Relaxed structures: amorphous SiO2/HfO2 with an oxide layer of 75% Tb and 25% W

Each slab has the added oxide between SiO2 below and HfO2 above. Learned potentials melted, quenched and relaxed it. DFT then relaxed only its middle, for up to 12 steps.

A slab (Hf24O111Si24Tb6W2), relaxed in r2SCAN:
167
Lattice="10.5 0 0 0 10.5 0 0 0 30" pbc="T T F"
O 4.05 3.231 5.389
O 6.595 4.036 5.461
O 1.349 4.02 5.641
O 7.47 6.649 5.652
O 6.12 1.372 5.798
O 5.039 7.69 5.807
O 3.249 5.728 5.872
Si 5.555 2.891 5.973
O 6.96 9.418 6.008
Si 2.902 4.169 6.121
O 9.084 4.483 6.06
Si 7.578 5.099 6.226
Si 6.583 7.89 6.288
O 8.576 0.774 6.48
Si 0.034 3.964 6.626
Si 3.808 7.034 6.636
Si 7.029 0.372 6.734
O 2.605 8.134 6.745
O 0.008 2.388 7.013
O 0.534 10.145 6.978
Si 9.966 0.881 7.29
O 5.448 2.96 7.58
Si 1.488 8.949 7.631
O 2.979 3.756 7.713
O 0.316 5.029 7.817
O 6.995 5.216 7.761
O 6.71 7.757 7.912
O 4.504 6.445 8.01
O 0.514 7.755 8.187
O 6.599 0.377 8.359
Si 4.164 3.02 8.537
Si 6.077 6.374 8.479
O 2.411 9.719 8.717
O 9.461 0.794 8.82
Si 0.559 6.25 8.828
O 3.743 1.508 8.945
Si 7.936 0.296 9.414
O 2.009 6.117 9.591
Si 2.812 0.447 9.72
O 4.65 3.828 9.848
O 9.93 6.059 9.979
O 6.002 6.123 10.069
O 7.985 9.362 10.11
O 1.597 1.354 10.35
O 7.546 1.425 10.552
O 0.041 3.522 10.662
Si 5.183 4.947 10.899
O 3.577 10.211 10.947
Si 10.236 5.04 11.213
Si 2.412 6.244 11.175
Si 0.57 2.13 11.304
O 3.789 5.474 11.548
O 2.675 7.783 11.555
O 9.88 1.097 11.719
O 6.233 4.255 11.925
O 1.093 5.618 11.948
Tb 6.94 8.776 11.919
Si 8.261 1.344 12.002
O 8.892 5.034 12.094
Si 3.012 9.254 12.159
O 6.31 6.87 12.715
O 1.163 2.596 12.779
Si 7.625 4.241 12.759
O 1.716 9.849 12.828
O 7.862 0.084 12.864
O 8.078 2.691 12.851
O 4.427 9.113 13.068
O 8.43 8.116 13.426
Tb 10.104 9.574 13.494
O 7.542 4.824 14.278
Hf 7.244 6.865 14.379
W 0.644 2.404 14.567
O 10.08 1.015 14.674
Si 4.72 9.071 14.701
O 0.306 8.414 15.093
O 5.593 7.763 15.189
O 5.337 10.451 15.242
O 10.371 3.81 15.333
O 2.111 1.919 15.404
O 3.399 8.804 15.591
O 3.929 4.885 15.93
O 8.745 6.652 16.061
O 7.974 2.654 16.209
O 5.19 2.391 16.251
Hf 8.252 4.494 16.401
Si 0.974 8.188 16.495
Tb 3.459 0.477 16.703
Tb 6.912 0.888 16.685
O 7.769 9.119 16.686
O 6.486 5.467 16.822
O 1.709 6.745 16.79
Tb 4.007 6.978 16.755
Si 8.694 7.877 17.113
O 1.682 9.528 17.118
W 4.4 3.691 17.162
O 2.968 2.657 17.661
O 10.235 8.136 17.676
O 5.101 0.33 18.222
O 8.38 4.55 18.46
O 3.39 5.043 18.516
O 5.586 3.876 18.637
O 5.314 7.364 18.553
O 8.027 7.407 18.592
O 7.871 0.584 18.656
O 0.594 4.078 18.718
O 0.112 0.669 18.823
Hf 6.64 5.71 18.933
Hf 1.574 5.887 18.873
O 2.605 7.74 18.913
Tb 6.598 9.283 18.924
O 2.633 0.59 18.954
Hf 1.317 2.24 19.157
Hf 1.389 9.501 19.177
O 10.431 6.109 20.107
Hf 9.034 0.774 20.22
Hf 9.325 4.116 20.249
Hf 4.183 0.549 20.32
Hf 4.167 4.051 20.388
Hf 4.031 7.538 20.355
Hf 9.165 7.627 20.404
O 10.374 9.183 20.403
O 5.253 5.791 20.507
O 5.131 9.283 20.541
O 5.08 2.271 20.557
O 10.405 2.419 20.572
O 7.99 2.528 20.724
O 2.569 2.632 20.669
O 7.89 5.846 20.714
O 7.883 9.356 20.743
O 2.595 5.896 20.771
O 2.631 9.407 20.825
O 3.776 0.656 22.418
O 9.025 0.657 22.412
O 3.773 4.152 22.419
O 9.023 4.154 22.414
O 3.771 7.651 22.413
O 9.02 7.652 22.407
O 1.246 0.655 22.612
O 6.493 0.652 22.609
O 1.243 4.153 22.613
O 6.492 4.151 22.611
O 1.24 7.653 22.602
O 6.491 7.652 22.601
Hf 2.36 2.405 22.903
Hf 7.609 2.402 22.896
Hf 2.357 5.905 22.897
Hf 7.607 5.903 22.89
Hf 2.357 9.402 22.894
Hf 7.607 9.402 22.889
Hf 5.021 0.65 24.003
Hf 10.271 0.652 24
Hf 5.021 4.151 24.004
Hf 10.268 4.153 24.002
Hf 5.02 7.65 23.997
Hf 10.268 7.652 23.994
O 0.914 2.403 24.426
O 3.723 2.405 24.383
O 6.166 2.399 24.423
O 8.971 2.405 24.374
O 0.913 5.906 24.42
O 3.721 5.906 24.374
O 6.165 5.903 24.418
O 8.97 5.908 24.37
O 0.915 9.4 24.419
O 3.723 9.401 24.369
O 6.166 9.398 24.419
O 8.972 9.404 24.364

A slab (Hf24O111Si24Tb6W2), relaxed in r2SCAN:
167
Lattice="10.5 0 0 0 10.5 0 0 0 30" pbc="T T F"
O 5.556 5.339 5.433
O 2.915 6.08 5.46
O 3.831 10.454 5.473
O 4.749 7.971 5.554
O 6.627 9.704 5.577
O 1.243 9.675 5.708
Si 4.431 6.442 5.939
O 7.293 3.114 5.986
O 9.223 9.119 5.976
Si 5.069 9.499 6.013
O 1.045 4.351 6.094
O 0.517 7.113 6.093
Si 2.395 0.167 6.271
O 1.891 1.73 6.326
Si 1.555 5.878 6.35
O 9.864 2.401 6.397
Si 6.113 4.17 6.432
Si 0.204 8.68 6.484
Si 7.862 9.688 6.654
Si 0.844 2.901 6.83
O 4.822 3.277 6.904
Si 8.362 2.306 6.963
O 8.015 0.734 7.142
O 4.457 6.346 7.553
O 5.171 9.845 7.612
O 6.718 4.893 7.771
O 2.683 10.059 7.758
O 1.917 5.953 7.931
O 7.599 8.615 7.869
O 0.293 8.938 8.091
O 8.348 3.036 8.434
O 0.941 3.118 8.444
Si 4.509 2.993 8.484
Si 3.371 5.82 8.616
Si 4.021 10.445 8.593
O 3.85 1.557 8.683
Si 7.117 3.914 9.014
O 3.652 4.265 9.033
O 5.892 2.905 9.301
O 9.931 5.125 9.356
Si 7.634 8.538 9.474
Si 0.168 9.242 9.634
Si 0.421 3.929 9.752
O 3.389 6.787 9.944
O 6.853 7.218 9.917
O 3.823 9.518 9.936
O 0.117 0.273 10.041
O 9.246 8.443 10.041
O 6.978 9.852 10.138
O 7.426 4.71 10.368
O 1.344 8.353 10.355
O 10.154 2.814 10.652
O 1.487 4.708 10.732
Si 3.039 8.266 10.68
Tb 10.353 6.456 10.915
Si 6.822 6.045 11.055
Si 10.044 1.325 11.179
O 8.516 0.923 11.48
Si 7.231 10.479 11.632
O 5.439 5.821 11.754
O 4.153 2.929 11.896
Tb 3.442 4.955 12.002
O 8.1 6.584 12.039
O 5.996 0.873 12.1
O 3.237 8.095 12.235
O 0.39 1.19 12.529
Si 4.583 1.556 12.604
O 7.526 9.156 12.572
O 3.493 0.424 12.758
O 0.786 6.468 12.843
O 0.585 9.19 13.102
Si 7.953 7.74 13.214
Si 0.13 0.18 13.769
Si 0.415 7.684 13.8
O 9.297 7.673 14.09
O 4.917 1.996 14.229
O 6.756 7.241 14.196
Tb 2.937 9.433 14.167
O 9.161 0.234 14.349
O 3.601 4.638 14.283
O 1.261 0.385 14.892
O 1.448 7.803 15.031
W 3.934 3.167 15.25
O 4.713 8.737 15.489
W 6.169 7.794 15.85
O 2.443 2.438 15.857
O 7.414 8.902 16.449
Tb 8.713 0.372 16.462
O 4.89 3.39 16.673
O 5.792 6.314 16.705
O 2.624 9.772 16.738
Hf 1.427 0.936 16.99
O 10.113 2.041 17.042
O 0.157 6.479 17.093
Hf 1.363 8.066 17.093
O 10.441 9.674 17.131
O 2.993 7.611 18.282
O 2.966 1.313 18.406
Tb 4.264 9.721 18.395
O 8.402 0.519 18.65
O 5.665 0.984 18.717
O 5.775 8.12 18.705
O 0.663 4.284 18.844
O 3.31 4.313 18.75
Tb 4.683 6.082 18.808
O 5.917 4.185 18.865
Hf 10.047 6.114 18.902
O 0.549 0.838 18.999
O 0.642 8.045 19.034
Hf 4.519 2.691 19.072
Hf 9.891 2.716 19.057
O 8.678 4.642 19.115
O 8.656 7.64 19.259
Hf 9.744 9.567 19.386
O 3.048 9.656 20.204
Hf 7.054 0.816 20.265
Hf 2.058 4.395 20.336
Hf 6.968 8.075 20.328
Hf 1.998 0.929 20.407
O 8.334 2.481 20.354
Hf 7.149 4.211 20.36
Hf 2.11 7.84 20.41
O 3.183 2.603 20.648
O 3.211 6.18 20.579
O 0.612 6.132 20.745
O 6.217 6.149 20.697
O 8.293 9.678 20.745
O 0.603 2.644 20.793
O 5.827 2.589 20.82
O 5.787 9.704 20.841
O 0.592 9.691 20.913
O 1.767 0.896 22.485
O 7.017 0.896 22.483
O 1.769 4.397 22.487
O 7.018 4.398 22.485
O 1.771 7.891 22.489
O 7.019 7.894 22.485
O 4.491 0.904 22.679
O 9.74 0.895 22.677
O 4.489 4.407 22.681
O 9.741 4.399 22.681
O 4.491 7.902 22.68
O 9.742 7.896 22.68
Hf 0.356 2.648 22.967
Hf 5.606 2.655 22.967
Hf 0.36 6.148 22.972
Hf 5.608 6.153 22.969
Hf 0.356 9.647 22.968
Hf 5.606 9.652 22.966
Hf 3.02 0.903 24.069
Hf 8.268 0.896 24.067
Hf 3.02 4.403 24.073
Hf 8.271 4.397 24.07
Hf 3.023 7.901 24.074
Hf 8.272 7.896 24.07
O 1.724 2.653 24.443
O 6.974 2.651 24.441
O 1.729 6.147 24.448
O 6.979 6.148 24.443
O 1.725 9.652 24.442
O 6.973 9.65 24.441
O 9.416 2.645 24.491
O 4.167 2.654 24.493
O 9.421 6.148 24.498
O 4.172 6.155 24.5
O 9.416 9.646 24.492
O 4.167 9.654 24.491

A slab (Hf24O111Si24Tb6W2), relaxed in r2SCAN:
167
Lattice="10.5 0 0 0 10.5 0 0 0 30" pbc="T T F"
O 7.792 6.409 5.488
O 9.318 0.576 5.602
O 6.5 4.325 5.641
O 5.131 6.697 5.596
O 0.735 9.336 5.626
O 4.4 3.028 5.678
O 9.634 3.344 5.772
O 7.236 1.981 5.927
O 1.735 3.892 5.863
O 2.828 7.731 5.885
O 10.344 5.91 5.979
Si 6.416 5.857 6.063
Si 5.953 2.95 6.243
O 9.013 8.357 6.242
Si 8.843 1.992 6.262
Si 9.833 9.723 6.338
Si 0.259 4.372 6.383
Si 9.035 6.769 6.444
Si 2.049 9.017 6.483
Si 3.193 3.701 6.591
O 2.794 10.474 6.591
Si 3.943 6.858 6.699
O 3.531 5.275 7.072
O 3.059 2.506 7.714
O 6.294 5.914 7.692
O 9.304 1.963 7.831
O 5.747 2.725 7.832
Si 2.815 0.906 7.943
O 4.352 7.884 7.935
O 9.842 10.011 7.938
O 0.318 4.396 8.01
O 8.743 6.346 8.016
O 1.593 8.544 7.966
O 1.346 0.961 8.634
Si 10.226 0.905 8.665
O 3.918 0.04 8.829
Si 7.461 5.685 8.794
O 7.516 4.09 9.111
O 1.771 6.298 9.226
Si 4.316 9.007 9.232
Si 6.164 3.145 9.326
Si 1.031 4.866 9.404
Si 1.768 7.892 9.427
O 6.412 1.635 9.887
O 2.12 3.78 9.967
O 4.808 3.858 9.974
O 3.177 8.309 10.122
O 9.784 0.894 10.178
O 5.419 9.632 10.331
O 10.318 5.214 10.436
O 7.183 6.132 10.402
O 0.667 8.538 10.404
Si 5.297 0.767 10.717
O 3.856 1.588 10.671
Si 3.487 3.203 10.73
O 6.774 3.635 11.604
Si 9.813 0.931 11.77
Si 7.186 5.222 11.798
Si 10.177 5.682 11.994
Si 0.443 8.63 12.006
O 5.868 1.066 12.233
O 8.444 1.61 12.19
O 0.569 1.778 12.297
O 3.186 3.443 12.3
O 10.001 7.296 12.279
O 9.839 9.859 12.312
O 8.712 5.068 12.418
Si 6.995 2.226 12.476
O 0.888 5.041 12.781
O 1.651 8.785 12.998
O 6.434 5.806 13.105
Hf 1.458 3.192 13.292
O 7.017 2.725 13.993
Tb 8.605 8.697 14.231
O 4.266 6.897 14.424
Si 5.84 6.679 14.502
O 6.624 8.086 14.491
O 10.276 3.627 14.634
O 7.998 0.365 14.812
Tb 8.164 4.654 14.814
O 9.128 6.608 14.841
Tb 2.844 8.453 14.835
O 1.763 2.305 15.077
O 5.197 1.209 15.433
W 6.922 1.485 15.71
O 6.343 5.652 15.699
O 1.583 7.009 15.66
O 9.757 8.859 16.092
O 7.214 3.172 16.329
W 0.433 3.326 16.344
Hf 10.36 6.964 16.372
O 2.892 9.993 16.497
Tb 3.316 1.679 16.579
O 9.949 1.912 16.737
O 2.152 4.091 16.719
O 9.729 4.756 16.736
O 7.116 0.666 17.363
Tb 6.225 4.677 17.828
Tb 9.741 10.304 17.777
O 1.534 1.169 18.071
O 4.229 3.23 18.22
O 0.311 6.36 18.298
O 4.444 0.693 18.378
O 4.386 8.647 18.49
O 0.895 8.953 18.466
O 7.897 8.991 18.519
O 7.971 3.481 18.631
O 0.691 3.613 18.571
Hf 2.66 9.957 18.61
Hf 2.729 4.623 18.683
O 7.741 6.09 18.678
Hf 6.071 9.87 18.724
O 4.514 5.781 18.755
Hf 9.475 4.843 19.007
O 9.604 1.071 19.633
Hf 0.923 2.031 19.916
O 2.382 6.194 19.943
Hf 4.438 2.055 19.968
Hf 4.165 7.329 19.986
Hf 0.759 7.514 19.959
Hf 8.052 7.588 19.999
O 6.31 0.783 20.1
Hf 7.9 2.171 20.068
O 2.655 0.87 20.251
O 2.682 3.438 20.348
O 6.046 3.353 20.445
O 6.101 8.38 20.378
O 2.617 8.661 20.417
O 9.621 6.228 20.456
O 9.646 8.754 20.5
O 9.616 3.443 20.559
O 0.869 2.258 22.124
O 4.366 2.259 22.124
O 7.867 2.26 22.126
O 0.869 7.51 22.116
O 4.37 7.511 22.116
O 7.87 7.511 22.118
O 0.869 4.785 22.314
O 4.366 4.785 22.311
O 7.868 4.787 22.314
O 0.868 10.037 22.314
O 4.374 10.038 22.313
O 7.872 10.039 22.31
Hf 2.617 3.668 22.606
Hf 6.116 3.671 22.603
Hf 9.617 3.67 22.605
Hf 2.621 8.922 22.597
Hf 6.122 8.922 22.597
Hf 9.619 8.922 22.6
Hf 0.869 1.005 23.708
Hf 4.371 1.006 23.707
Hf 7.871 1.006 23.707
Hf 0.87 6.258 23.701
Hf 4.368 6.258 23.7
Hf 7.869 6.259 23.701
O 2.617 2.299 24.082
O 6.114 2.303 24.08
O 9.621 2.301 24.08
O 2.619 5.109 24.131
O 6.117 5.113 24.125
O 9.618 5.111 24.129
O 2.617 7.551 24.069
O 6.119 7.554 24.071
O 9.622 7.552 24.073
O 2.622 10.356 24.127
O 6.124 10.359 24.129
O 9.617 10.357 24.132

A slab (Hf24O111Si24Tb6W2), relaxed in r2SCAN:
167
Lattice="10.5 0 0 0 10.5 0 0 0 30" pbc="T T F"
O 3.676 7.601 5.37
O 3.082 10.198 5.504
O 5.307 5.463 5.585
O 2.122 2.226 5.666
O 2.661 4.949 5.66
O 0.123 4.007 5.862
O 5.762 9.239 5.877
Si 3.829 6.07 5.967
Si 4.127 9.036 6.049
O 0.396 0.261 6.095
O 7.866 4.524 6.119
O 7.292 7.121 6.11
Si 1.979 0.696 6.242
O 8.884 2.026 6.22
Si 1.704 3.715 6.223
O 8.358 9.813 6.174
Si 9.169 3.607 6.544
Si 6.698 5.622 6.466
Si 7.172 8.71 6.543
Si 9.377 0.523 6.672
O 3.804 6.419 7.55
O 4.008 9.13 7.666
O 2.336 0.606 7.837
O 1.901 3.538 7.826
O 6.119 5.39 8.018
O 9.402 3.874 8.129
O 7.287 8.563 8.177
O 9.405 0.626 8.299
O 8.967 6.445 8.413
Si 4.685 5.792 8.741
Si 3.455 10.267 8.661
Si 9.754 5.168 9.034
O 0.86 5.498 9.086
Si 8.414 7.812 9.087
O 4.608 0.813 9.184
Si 2.041 4.354 9.22
O 3.644 4.684 9.383
O 9.401 8.985 9.586
Si 8.972 0.058 9.733
O 4.731 6.975 9.868
O 3.075 9.262 9.91
O 7.375 0.401 9.96
Si 5.777 0.366 10.325
O 9.127 4.755 10.399
O 7.714 7.277 10.469
O 1.568 3.563 10.563
Si 4.211 8.309 10.655
O 5.474 9.332 10.757
O 9.91 0.672 10.909
O 5.44 1.355 11.587
O 7.558 2.903 11.558
Si 8.589 4.136 11.756
Si 8.255 6.94 11.969
Si 1.022 3.498 12.098
O 9.805 7.261 12.126
O 3.652 7.879 12.137
Si 0.398 0.474 12.198
O 1.713 10.033 12.164
O 1.208 1.909 12.433
O 7.88 5.395 12.436
O 9.967 3.703 12.478
Tb 3.444 1.017 12.964
O 1.933 4.455 13.015
W 6.737 2.033 13.073
O 7.33 7.705 13.052
Tb 0.703 8.303 13.381
O 10.093 10.347 13.448
O 7.48 0.514 13.454
O 4.576 9.875 13.618
Si 3.993 8.393 13.69
O 5.166 2.16 14.033
O 7.618 3.136 14.134
O 5.044 7.319 14.345
Si 6.7 7.266 14.474
Si 1.78 4.902 14.618
O 2.642 8.489 14.61
O 0.855 6.291 14.69
O 2.473 1.793 14.805
O 0.713 3.802 15.214
O 3.192 5.197 15.244
O 6.901 5.831 15.212
Tb 8.704 10.191 15.299
O 10.106 8.34 15.384
O 7.08 8.556 15.374
O 9.664 1.826 15.617
Tb 8.678 4.195 15.838
W 0.988 1.871 15.859
Si 0.151 6.966 16.076
O 1.089 0.081 16.276
Tb 5.346 1.912 16.346
O 6.877 0.335 16.446
Tb 4.93 5.716 16.493
O 9.589 5.97 16.677
O 4.103 10.482 16.699
Hf 2.588 9.157 16.765
O 4.099 7.821 16.929
Hf 5.751 9.163 16.874
O 7.182 3.239 17.082
O 4.253 3.616 17.136
O 1.367 7.33 17.147
O 1.335 2.569 17.435
O 6.638 7.509 17.713
O 5.741 4.85 18.828
O 2.243 9.223 18.804
O 9.101 9.522 18.774
O 6.011 9.721 18.843
O 9.283 4.058 18.893
O 2.187 4.863 18.885
Hf 7.263 3.29 19.101
Hf 3.901 3.575 19.096
Hf 2.007 6.935 19.13
O 5.426 2.109 19.211
Hf 7.564 8.4 19.185
Hf 0.741 3.315 19.303
O 2.606 2.165 19.742
O 0.239 1.442 19.772
O 0.215 6.787 19.9
O 3.9 6.924 19.93
O 7.765 1.556 20.03
Hf 2.146 0.2 20.29
Hf 9.318 0.206 20.369
Hf 5.866 0.478 20.383
O 7.554 6.803 20.352
Hf 9.264 5.532 20.477
Hf 5.509 5.929 20.499
O 4.03 10.188 20.824
O 7.477 4.34 20.873
O 4.295 4.358 20.92
O 7.462 9.634 20.925
O 0.318 4.255 20.972
O 0.527 9.685 20.964
O 2.257 0.376 22.556
O 5.757 0.379 22.55
O 9.248 0.378 22.552
O 2.259 5.628 22.56
O 5.761 5.631 22.562
O 9.25 5.629 22.564
O 2.261 3.099 22.749
O 5.758 3.102 22.754
O 9.256 3.103 22.752
O 2.26 8.349 22.752
O 5.763 8.349 22.755
O 9.259 8.349 22.752
Hf 0.51 4.216 23.041
Hf 4.01 4.215 23.043
Hf 7.507 4.219 23.046
Hf 0.509 9.464 23.037
Hf 4.012 9.463 23.036
Hf 7.509 9.465 23.036
Hf 2.259 1.627 24.139
Hf 5.758 1.625 24.139
Hf 9.255 1.628 24.138
Hf 2.26 6.879 24.144
Hf 5.761 6.878 24.148
Hf 9.259 6.879 24.148
O 0.502 0.331 24.509
O 4.011 0.329 24.509
O 7.504 0.332 24.51
O 0.51 5.582 24.515
O 4.01 5.581 24.518
O 7.507 5.582 24.526
O 0.51 2.772 24.561
O 4.007 2.771 24.568
O 7.507 2.774 24.568
O 0.51 8.025 24.566
O 4.01 8.024 24.566
O 7.512 8.027 24.57

A slab (Hf24O111Si24Tb6W2), relaxed in r2SCAN:
167
Lattice="10.5 0 0 0 10.5 0 0 0 30" pbc="T T F"
O 2.317 4.683 5.357
O 10.159 4.002 5.519
O 4.77 3.497 5.55
O 4.715 6.122 5.627
O 7.372 3.883 5.909
Si 3.841 4.795 5.949
O 1.594 2.268 6.13
Si 1.159 3.825 6.145
O 6.919 7.622 6.161
O 6.469 1.469 6.382
Si 6.066 3.047 6.433
O 2.811 0.039 6.503
Si 8.874 3.632 6.471
O 8.157 9.908 6.503
Si 5.41 7.195 6.637
O 4.389 8.449 6.705
O 8.982 2.022 6.764
O 9.612 7.793 6.917
Si 8.081 8.376 7.045
Si 7.846 0.887 7.06
Si 2.26 1.358 7.279
Si 3.17 9.232 7.396
O 3.602 4.779 7.548
O 1.856 8.238 7.563
O 1.033 4.197 7.732
O 8.996 4.578 7.793
O 5.712 3.369 8.005
Si 0.318 7.854 8.038
O 3.384 2.216 8.091
O 5.585 6.609 8.152
O 1.217 0.791 8.382
Si 4.162 3.597 8.491
O 7.768 0.681 8.645
Si 10.361 4.846 8.646
O 7.567 8.204 8.604
O 0.245 6.421 8.812
O 3.718 9.927 8.772
O 10.392 9.069 9.014
Si 6.519 7.207 9.343
Si 0.5 10.482 9.563
O 3.931 3.792 10.08
O 10.341 4.12 10.073
O 7.252 6.011 10.189
O 10.036 0.946 10.319
Si 3.401 10.252 10.305
O 5.627 7.967 10.467
Tb 7.969 1.408 10.634
O 1.778 10.052 10.582
O 3.952 1.219 10.694
O 1.727 2.473 10.996
Si 3.331 2.661 11.096
Si 0.302 3.211 11.327
O 8.413 7.863 11.509
O 3.904 9.262 11.457
Si 7.64 6.466 11.723
O 9.456 2.678 12.029
Si 5.089 8.074 12.039
O 8 10.405 12.035
O 6.481 2.417 12.484
O 0.969 4.181 12.504
O 8.562 5.439 12.491
Si 8.736 9.099 12.484
O 3.859 3.039 12.594
O 6.228 6.703 12.58
Tb 2.005 8.739 12.615
O 1.151 6.717 12.794
O 3.867 7.304 12.869
O 10.302 9.145 12.857
O 5.755 9.176 13.081
Si 5.2 2.646 13.438
Tb 8.111 3.649 13.455
W 0.997 5.363 13.879
O 8.12 8.688 14.014
O 5.715 3.913 14.404
O 4.707 1.435 14.474
Tb 4.885 6.128 14.476
Si 6.56 8.973 14.468
O 2.577 5.312 14.643
O 1.915 9.428 14.617
O 10.429 3.728 14.787
O 10.328 6.37 14.992
O 10.071 0.727 15.106
Tb 10.159 8.885 15.142
O 6.679 10.384 15.316
O 8.114 2.633 15.446
O 5.833 7.881 15.404
O 7.904 5.264 15.545
Si 5.479 0.843 15.811
W 9.924 2.309 15.871
Si 9.102 6.194 16.145
Tb 2.274 0.232 16.253
Hf 6.652 3.86 16.474
O 8.851 7.714 16.498
O 5.797 2.108 16.728
O 4.506 10.344 16.724
O 1.104 2.115 16.79
O 5.222 5.296 16.783
O 0.738 9.418 17.014
O 9.822 5.383 17.364
O 9.295 2.32 17.606
Hf 5.613 9.234 18.202
O 6.966 4.281 18.442
O 7.051 0.016 18.502
O 6.835 7.485 18.61
O 1.929 0.472 18.687
Hf 5.55 5.897 18.663
O 1.647 7.264 18.668
O 4.332 7.582 18.678
Hf 0.376 1.998 18.886
O 1.218 3.935 18.928
Hf 0.623 9.161 18.923
Hf 0.234 5.796 19.045
O 9.768 7.757 19.448
O 9.876 0.132 19.466
O 4.576 9.902 19.724
O 3.959 2.37 19.874
O 4.001 5.388 19.878
Hf 7.986 0.556 20.136
O 9.267 2.477 20.089
Hf 2.957 7.278 20.145
Hf 7.866 3.854 20.235
O 9.186 5.439 20.236
Hf 8.012 7.334 20.247
Hf 3.16 0.615 20.27
Hf 2.745 3.841 20.276
O 1.904 9.103 20.619
O 6.817 2.149 20.748
O 6.679 5.72 20.665
O 1.531 2.106 20.75
O 1.619 5.746 20.757
O 7.268 9.168 20.77
O 2.815 0.416 22.363
O 8.066 0.409 22.371
O 2.813 3.918 22.368
O 8.064 3.915 22.371
O 2.809 7.425 22.366
O 8.061 7.414 22.37
O 0.289 0.417 22.558
O 5.54 0.416 22.564
O 0.288 3.918 22.559
O 5.54 3.916 22.565
O 0.284 7.418 22.559
O 5.535 7.416 22.562
Hf 1.405 2.167 22.849
Hf 1.402 5.67 22.85
Hf 1.404 9.168 22.847
Hf 6.655 2.165 22.857
Hf 6.652 5.668 22.855
Hf 6.654 9.166 22.855
Hf 4.068 0.414 23.949
Hf 4.065 7.417 23.95
Hf 9.323 0.413 23.951
Hf 4.068 3.915 23.952
Hf 9.32 3.915 23.952
Hf 9.318 7.416 23.951
O 2.777 2.168 24.32
O 8.029 2.168 24.326
O 2.773 5.671 24.321
O 8.027 5.668 24.325
O 2.776 9.172 24.321
O 8.027 9.165 24.328
O 5.217 2.165 24.378
O 10.469 2.165 24.372
O 5.214 5.666 24.378
O 10.467 5.667 24.375
O 5.216 9.164 24.377
O 10.469 9.166 24.374
